Relaxed structures: P-6m2 WN(10-10) on Imma MgB7(010)

12 cells of WN(10-10) on 2 of MgB7(010), with [1-213] along [001]; the film is strained by +0.1% and −2.3% in the plane and +1.3% along its normal. The learned potential PET-MAD placed the film on the substrate, for up to three pairs of terminations. DFT then relaxed up to 6 Å on each side of the interface, with the rest of the substrate held and the rest of the film rigid, and the same atoms of each slab alone.

The strained slab of P-6m2 WN(10-10) alone (60 N and 60 W atoms), relaxed in r2SCAN+rVV10:
120
Lattice="0 8.0925 0 -11.909 0 0 0 0 24" pbc="T T F"
N -9.724 1.714 6.699
N -5.754 1.714 6.699
N -1.784 1.714 6.699
N -11.708 3.737 6.699
N -7.739 3.737 6.699
N -3.769 3.737 6.699
N -9.724 5.76 6.699
N -5.754 5.76 6.699
N -1.784 5.76 6.699
N -11.708 7.783 6.699
N -7.739 7.783 6.699
N -3.769 7.783 6.699
W -11.709 1.714 7.423
W -7.739 1.714 7.423
W -3.769 1.714 7.423
W -9.724 3.737 7.423
W -5.754 3.737 7.423
W -1.784 3.737 7.423
W -11.709 5.76 7.423
W -7.739 5.76 7.423
W -3.769 5.76 7.423
W -9.724 7.783 7.423
W -5.754 7.783 7.423
W -1.784 7.783 7.423
N -10.717 0.702 9.086
N -6.747 0.702 9.086
N -2.777 0.702 9.086
N -8.732 2.725 9.086
N -4.762 2.725 9.086
N -0.793 2.725 9.086
N -10.717 4.748 9.086
N -6.747 4.748 9.086
N -2.777 4.748 9.086
N -8.732 6.771 9.086
N -4.762 6.771 9.086
N -0.792 6.771 9.086
W -8.732 0.701 9.881
W -4.762 0.701 9.881
W -0.792 0.701 9.881
W -10.717 2.725 9.881
W -6.747 2.725 9.881
W -2.777 2.725 9.881
W -8.732 4.748 9.881
W -4.762 4.748 9.881
W -0.793 4.748 9.881
W -10.716 6.771 9.881
W -6.747 6.771 9.881
W -2.777 6.771 9.881
N -9.725 1.712 11.539
N -5.756 1.712 11.539
N -1.786 1.712 11.539
N -11.71 3.735 11.539
N -7.741 3.735 11.539
N -3.771 3.735 11.539
N -9.725 5.758 11.539
N -5.756 5.758 11.539
N -1.786 5.758 11.539
N -11.71 7.781 11.539
N -7.741 7.781 11.539
N -3.771 7.781 11.539
W -11.709 1.716 12.379
W -7.739 1.716 12.379
W -3.769 1.716 12.379
W -9.724 3.739 12.379
W -5.754 3.739 12.379
W -1.784 3.739 12.379
W -11.709 5.762 12.379
W -7.739 5.762 12.379
W -3.769 5.762 12.379
W -9.724 7.785 12.379
W -5.754 7.785 12.379
W -1.784 7.785 12.379
N -10.717 0.701 14.024
N -6.747 0.701 14.024
N -2.777 0.701 14.024
N -8.732 2.724 14.024
N -4.762 2.724 14.024
N -0.792 2.724 14.024
N -10.717 4.747 14.024
N -6.747 4.747 14.024
N -2.777 4.747 14.024
N -8.732 6.77 14.024
N -4.762 6.77 14.024
N -0.792 6.77 14.024
W -8.732 0.702 14.881
W -4.762 0.702 14.881
W -0.792 0.702 14.881
W -10.716 2.725 14.881
W -6.747 2.725 14.881
W -2.777 2.725 14.881
W -8.732 4.748 14.881
W -4.762 4.748 14.881
W -0.792 4.748 14.881
W -10.716 6.771 14.881
W -6.747 6.771 14.881
W -2.777 6.771 14.881
N -9.726 1.712 16.542
N -5.757 1.712 16.542
N -1.787 1.712 16.542
N -11.711 3.735 16.542
N -7.742 3.735 16.542
N -3.772 3.735 16.542
N -9.726 5.758 16.542
N -5.757 5.758 16.542
N -1.787 5.758 16.542
N -11.711 7.782 16.542
N -7.742 7.782 16.542
N -3.772 7.782 16.542
W -11.711 1.714 17.273
W -7.742 1.714 17.273
W -3.772 1.714 17.273
W -9.727 3.737 17.273
W -5.757 3.737 17.273
W -1.787 3.737 17.273
W -11.711 5.76 17.273
W -7.742 5.76 17.273
W -3.772 5.76 17.273
W -9.727 7.783 17.273
W -5.757 7.783 17.273
W -1.787 7.783 17.273
